Relaxed point defects in Rh17S15 (Pm-3m)

Each is one defect in a periodic cell, named by the atoms that it adds and removes. Nearby atoms may have rearranged, and its site needn't be the most stable one. Unless it was free, the lattice is the bulk crystal's, which may come from another functional.

One interstitial Cl atom (ClRh34S30), relaxed in r2SCAN with the lattice free:
65
Lattice="9.9967 0 0 0 9.9967 0 0 0 9.9967" pbc="T T T"
Rh 3.552 1.409 1.406
Rh 6.414 1.409 1.406
Rh 1.411 3.549 1.406
Rh 8.554 3.549 1.406
Rh 1.411 6.411 1.406
Rh 8.554 6.411 1.406
Rh 3.552 8.552 1.406
Rh 6.414 8.552 1.406
S 9.981 9.979 2.341
Rh 4.983 4.98 2.493
S 4.983 2.663 2.66
S 2.665 4.98 2.66
S 7.3 4.98 2.66
S 4.983 7.298 2.66
S 9.981 3.276 3.273
S 9.981 6.685 3.273
S 3.278 9.979 3.273
S 6.687 9.979 3.273
Rh 1.411 1.409 3.546
Rh 8.554 1.409 3.546
Rh 1.411 8.552 3.546
Rh 8.554 8.552 3.546
Rh 4.983 2.496 4.977
S 2.665 2.663 4.977
S 7.3 2.663 4.977
Rh 2.498 4.98 4.977
Cl 4.983 4.98 4.977
Rh 7.467 4.98 4.977
Rh 9.981 4.98 4.977
S 2.665 7.298 4.977
S 7.3 7.298 4.977
Rh 4.983 7.465 4.977
Rh 4.983 9.979 4.977
Rh 1.411 1.409 6.408
Rh 8.554 1.409 6.408
Rh 1.411 8.552 6.408
Rh 8.554 8.552 6.408
S 9.981 3.276 6.682
S 9.981 6.685 6.682
S 3.278 9.979 6.682
S 6.687 9.979 6.682
S 4.983 2.663 7.295
S 2.665 4.98 7.295
S 7.3 4.98 7.295
S 4.983 7.298 7.295
Rh 4.983 4.98 7.462
S 9.981 9.979 7.614
Rh 3.552 1.409 8.549
Rh 6.414 1.409 8.549
Rh 1.411 3.549 8.549
Rh 8.554 3.549 8.549
Rh 1.411 6.411 8.549
Rh 8.554 6.411 8.549
Rh 3.552 8.552 8.549
Rh 6.414 8.552 8.549
S 9.981 2.344 9.976
S 3.278 3.276 9.976
S 6.687 3.276 9.976
Rh 4.983 4.98 9.976
S 3.278 6.685 9.976
S 6.687 6.685 9.976
S 9.981 7.616 9.976
S 2.347 9.979 9.976
S 7.619 9.979 9.976
Rh 9.981 9.979 9.976
